Relaxed point defects in Nb3AlC2 (P63/mmc)

Each is one defect in a periodic cell, named by the atoms that it adds and removes. Nearby atoms may have rearranged, and its site needn't be the most stable one. Unless it was free, the lattice is the bulk crystal's, which may come from another functional.

One interstitial He atom (Al14C28HeNb42), relaxed in r2SCAN with the lattice free:
85
Lattice="6.2379 5.4025 -0.0001 1.5592 -8.1034 0 0.0002 0 -19.2485" pbc="T T T"
Nb 4.677 2.699 -19.235
C 1.558 -4.505 -17.927
C 4.675 -4.504 -17.925
C 3.118 -1.803 -17.925
C 6.237 -1.804 -17.927
C 1.558 0.899 -17.927
C 4.678 0.896 -17.925
C 6.238 3.6 -17.925
Nb 1.558 -6.305 -16.688
Nb 3.117 -3.605 -16.688
Nb 6.237 -3.604 -16.686
Nb 1.558 -0.903 -16.688
Nb 4.678 -0.903 -16.688
Nb 3.118 1.798 -16.686
Nb 6.237 1.798 -16.686
Al 3.118 -5.406 -14.451
Al 1.559 -2.703 -14.451
Al 4.676 -2.704 -14.451
Al 3.119 -0.004 -14.451
Al 6.238 -0.002 -14.451
Al 4.678 2.699 -14.451
Al 6.237 5.4 -14.451
Nb 1.559 -6.305 -12.215
Nb 3.118 -3.605 -12.214
Nb 6.237 -3.604 -12.216
Nb 1.559 -0.903 -12.214
Nb 4.679 -0.903 -12.214
Nb 3.119 1.798 -12.216
Nb 6.238 1.798 -12.217
C 1.559 -4.505 -10.976
C 4.676 -4.504 -10.978
C 3.119 -1.803 -10.978
C 6.239 -1.804 -10.976
C 1.559 0.899 -10.976
C 4.679 0.895 -10.978
C 6.239 3.601 -10.978
Nb 3.115 -5.406 -9.651
Nb 1.561 -2.707 -9.655
Nb 4.68 -2.701 -9.655
Nb 0.001 0.001 -9.651
Nb 3.115 -0.003 -9.654
Nb 6.24 -0.005 -9.651
Nb 4.678 2.699 -9.668
C 1.559 -6.305 -8.31
C 3.12 -3.6 -8.33
C 6.244 -3.602 -8.343
C 1.562 -0.906 -8.33
C 4.675 -0.904 -8.33
C 3.113 1.803 -8.343
C 6.237 1.791 -8.343
Nb 1.56 -4.493 -7.095
Nb 4.697 -4.495 -7.109
Nb 3.118 -1.803 -7.074
Nb 6.227 -1.808 -7.095
Nb 1.569 0.891 -7.094
Nb 4.661 0.91 -7.109
Nb 6.236 3.578 -7.109
He 1.556 -6.304 -4.841
Al 3.347 -5.256 -4.825
Al 1.57 -2.766 -4.827
Al 4.725 -2.663 -4.827
Al 3.061 0.018 -4.827
Al 5.993 0.12 -4.825
Al 4.678 2.699 -4.826
Al 6.255 5.126 -4.825
Nb 1.559 -4.494 -2.561
Nb 3.117 -1.803 -2.58
Nb 6.227 -1.807 -2.561
Nb 1.566 0.892 -2.561
Nb 4.697 -4.494 -2.544
Nb 4.658 0.91 -2.544
Nb 6.236 3.577 -2.544
C 1.558 -6.305 -1.343
C 3.118 -3.6 -1.324
C 6.244 -3.601 -1.311
C 1.561 -0.905 -1.324
C 4.674 -0.904 -1.324
C 3.111 1.803 -1.311
C 6.236 1.79 -1.311
Nb 3.114 -5.406 -0.003
Nb 1.56 -2.707 0.001
Nb 4.678 -2.7 0.001
Nb 0 0.001 -0.003
Nb 3.114 -0.003 0
Nb 6.239 -0.005 -0.003

One interstitial S atom (Al18C36Nb54S), relaxed in r2SCAN with the lattice free:
109
Lattice="4.6862 8.1168 0 4.6863 -8.1168 0 0 0 -19.2789" pbc="T T T"
Nb 3.14 -5.415 -19.229
Nb 1.581 -2.713 -19.242
Nb 4.699 -2.713 -19.242
Nb 0.02 -0.013 -19.229
Nb 3.14 -0.013 -19.242
Nb 6.259 -0.013 -19.229
Nb 1.581 2.698 -19.247
Nb 4.698 2.698 -19.247
Nb 3.139 5.397 -19.247
C 4.703 -4.518 -17.918
C 3.14 -1.813 -17.921
C 6.263 -1.815 -17.918
C 1.579 0.892 -17.918
C 4.7 0.892 -17.918
C 7.826 0.892 -17.912
C 3.139 3.598 -17.914
C 6.263 3.599 -17.918
C 4.703 6.302 -17.918
Nb 4.701 -6.323 -16.682
Nb 3.14 -3.616 -16.684
Nb 6.264 -3.617 -16.686
Nb 1.579 -0.912 -16.684
Nb 4.701 -0.912 -16.684
Nb 7.826 -0.911 -16.682
Nb 3.14 1.794 -16.686
Nb 6.264 1.794 -16.682
Nb 4.702 4.5 -16.686
Al 3.139 -5.417 -14.45
Al 1.578 -2.715 -14.45
Al 4.701 -2.715 -14.45
Al 0.019 -0.012 -14.45
Al 3.14 -0.01 -14.45
Al 6.26 -0.011 -14.45
Al 1.584 2.7 -14.45
Al 4.695 2.7 -14.45
Al 3.14 5.394 -14.45
Nb 4.701 -6.323 -12.219
Nb 3.14 -3.616 -12.216
Nb 6.264 -3.617 -12.214
Nb 1.579 -0.912 -12.217
Nb 4.701 -0.912 -12.216
Nb 7.826 -0.911 -12.219
Nb 3.14 1.794 -12.214
Nb 6.264 1.794 -12.219
Nb 4.702 4.5 -12.214
C 4.703 -4.518 -10.983
C 3.14 -1.813 -10.98
C 6.263 -1.815 -10.983
C 1.579 0.892 -10.983
C 4.7 0.892 -10.983
C 7.826 0.892 -10.988
C 3.139 3.598 -10.987
C 6.263 3.599 -10.983
C 4.703 6.302 -10.983
Nb 3.14 -5.415 -9.671
Nb 1.581 -2.713 -9.659
Nb 4.699 -2.713 -9.659
Nb 0.02 -0.013 -9.671
Nb 3.14 -0.013 -9.659
Nb 6.259 -0.013 -9.671
Nb 1.581 2.698 -9.654
Nb 4.698 2.698 -9.654
Nb 3.139 5.397 -9.654
C 4.701 -6.323 -8.344
C 3.14 -3.61 -8.334
C 6.265 -3.618 -8.34
C 1.584 -0.915 -8.334
C 4.695 -0.915 -8.334
C 7.826 -0.91 -8.344
C 3.14 1.796 -8.339
C 6.265 1.793 -8.345
C 4.7 4.499 -8.339
Nb 7.826 0.892 -7.161
Nb 4.715 -4.507 -7.113
Nb 6.26 -1.831 -7.113
Nb 1.595 0.898 -7.113
Nb 4.684 0.898 -7.113
Nb 3.139 3.598 -7.086
Nb 6.25 3.61 -7.113
Nb 4.706 6.285 -7.113
Nb 3.14 -1.813 -7.048
Al 3.139 -4.963 -4.811
Al 4.785 -2.763 -4.811
Al 0.412 -0.239 -4.811
Al 5.867 -0.238 -4.811
Al 3.14 0.086 -4.811
S 7.827 0.892 -4.811
Al 1.575 2.694 -4.811
Al 4.704 2.695 -4.811
Al 3.14 5.404 -4.811
Al 6.181 5.353 -4.811
Nb 3.14 -1.813 -2.573
Nb 4.715 -4.507 -2.508
Nb 6.26 -1.831 -2.508
Nb 1.595 0.898 -2.508
Nb 4.684 0.898 -2.508
Nb 7.826 0.892 -2.461
Nb 3.139 3.598 -2.536
Nb 6.25 3.61 -2.508
Nb 4.706 6.285 -2.508
C 4.701 -6.323 -1.278
C 3.14 -3.61 -1.287
C 6.265 -3.618 -1.282
C 1.584 -0.915 -1.288
C 4.695 -0.915 -1.287
C 7.826 -0.91 -1.277
C 3.14 1.796 -1.282
C 6.265 1.793 -1.277
C 4.7 4.499 -1.282

One interstitial Zn atom (Al18C36Nb54Zn), relaxed in r2SCAN with the lattice free:
109
Lattice="4.6805 8.1068 0 4.6805 -8.1068 0 0 0 -19.2271" pbc="T T T"
Nb 4.682 -2.723 -19.214
Nb 3.119 -0.016 -19.214
Nb 6.244 -0.016 -19.214
Nb 1.558 2.682 -19.217
Nb 4.682 2.679 -19.18
Nb 7.805 2.682 -19.217
Nb 3.117 5.389 -19.18
Nb 6.247 5.389 -19.18
Nb 4.682 8.093 -19.217
C 4.682 -4.522 -17.896
C 3.125 -1.817 -17.886
C 6.238 -1.817 -17.886
C 1.561 0.883 -17.896
C 4.682 0.878 -17.886
C 7.802 0.883 -17.896
C 3.117 3.582 -17.881
C 6.246 3.582 -17.881
C 4.682 6.293 -17.881
Nb 4.682 -6.323 -16.656
Nb 4.682 -0.919 -16.654
Nb 3.125 -3.622 -16.647
Nb 6.239 -3.622 -16.647
Nb 1.562 -0.916 -16.647
Nb 7.801 -0.916 -16.647
Nb 3.119 1.781 -16.647
Nb 6.244 1.781 -16.647
Nb 4.682 4.486 -16.637
Al 1.568 -2.716 -14.411
Al 4.682 -2.715 -14.411
Al 3.126 -0.02 -14.411
Al 6.237 -0.02 -14.411
Al 1.556 2.681 -14.411
Al 4.682 2.676 -14.411
Al 7.807 2.681 -14.411
Al 3.115 5.391 -14.411
Al 4.682 8.095 -14.411
Nb 4.682 -6.323 -12.167
Nb 3.125 -3.622 -12.176
Nb 6.239 -3.622 -12.176
Nb 1.562 -0.916 -12.176
Nb 4.682 -0.919 -12.169
Nb 7.801 -0.916 -12.176
Nb 3.119 1.781 -12.176
Nb 6.244 1.781 -12.176
Nb 4.682 4.486 -12.186
C 4.682 -4.522 -10.926
C 3.125 -1.817 -10.937
C 6.238 -1.817 -10.937
C 1.561 0.883 -10.926
C 4.682 0.878 -10.937
C 7.802 0.883 -10.926
C 3.117 3.582 -10.942
C 6.246 3.582 -10.942
C 4.682 6.293 -10.942
Nb 4.682 -2.723 -9.608
Nb 3.119 -0.016 -9.608
Nb 6.244 -0.016 -9.608
Nb 1.558 2.682 -9.606
Nb 4.682 2.679 -9.643
Nb 7.805 2.682 -9.606
Nb 3.117 5.389 -9.643
Nb 6.247 5.389 -9.643
Nb 4.682 8.093 -9.606
C 4.682 4.486 -8.351
C 4.682 -6.323 -8.278
C 3.129 -3.622 -8.295
C 6.234 -3.622 -8.295
C 1.564 -0.912 -8.295
C 4.682 -0.919 -8.274
C 7.799 -0.912 -8.295
C 3.117 1.778 -8.295
C 6.246 1.778 -8.295
Nb 3.148 3.6 -7.103
Nb 6.216 3.6 -7.103
Nb 4.682 6.257 -7.103
Nb 4.682 -4.529 -7
Nb 3.113 -1.824 -7.039
Nb 6.25 -1.824 -7.039
Nb 1.555 0.886 -7
Nb 4.682 0.892 -7.039
Nb 7.808 0.886 -7
Zn 4.682 -6.323 -4.798
Al 4.682 -2.652 -4.798
Al 3.181 -0.052 -4.798
Al 6.183 -0.052 -4.798
Al 4.682 2.713 -4.798
Al 1.983 2.928 -4.798
Al 7.38 2.928 -4.798
Al 3.146 5.372 -4.798
Al 6.217 5.372 -4.798
Al 4.682 7.601 -4.798
Nb 4.682 -4.529 -2.596
Nb 3.113 -1.824 -2.557
Nb 6.25 -1.824 -2.557
Nb 1.555 0.886 -2.596
Nb 4.682 0.892 -2.557
Nb 7.808 0.886 -2.596
Nb 3.148 3.6 -2.493
Nb 6.216 3.6 -2.493
Nb 4.682 6.257 -2.493
C 4.682 -6.323 -1.317
C 3.129 -3.622 -1.301
C 6.234 -3.622 -1.301
C 1.564 -0.912 -1.301
C 4.682 -0.919 -1.322
C 7.799 -0.912 -1.301
C 3.117 1.778 -1.301
C 6.246 1.778 -1.301
C 4.682 4.486 -1.245
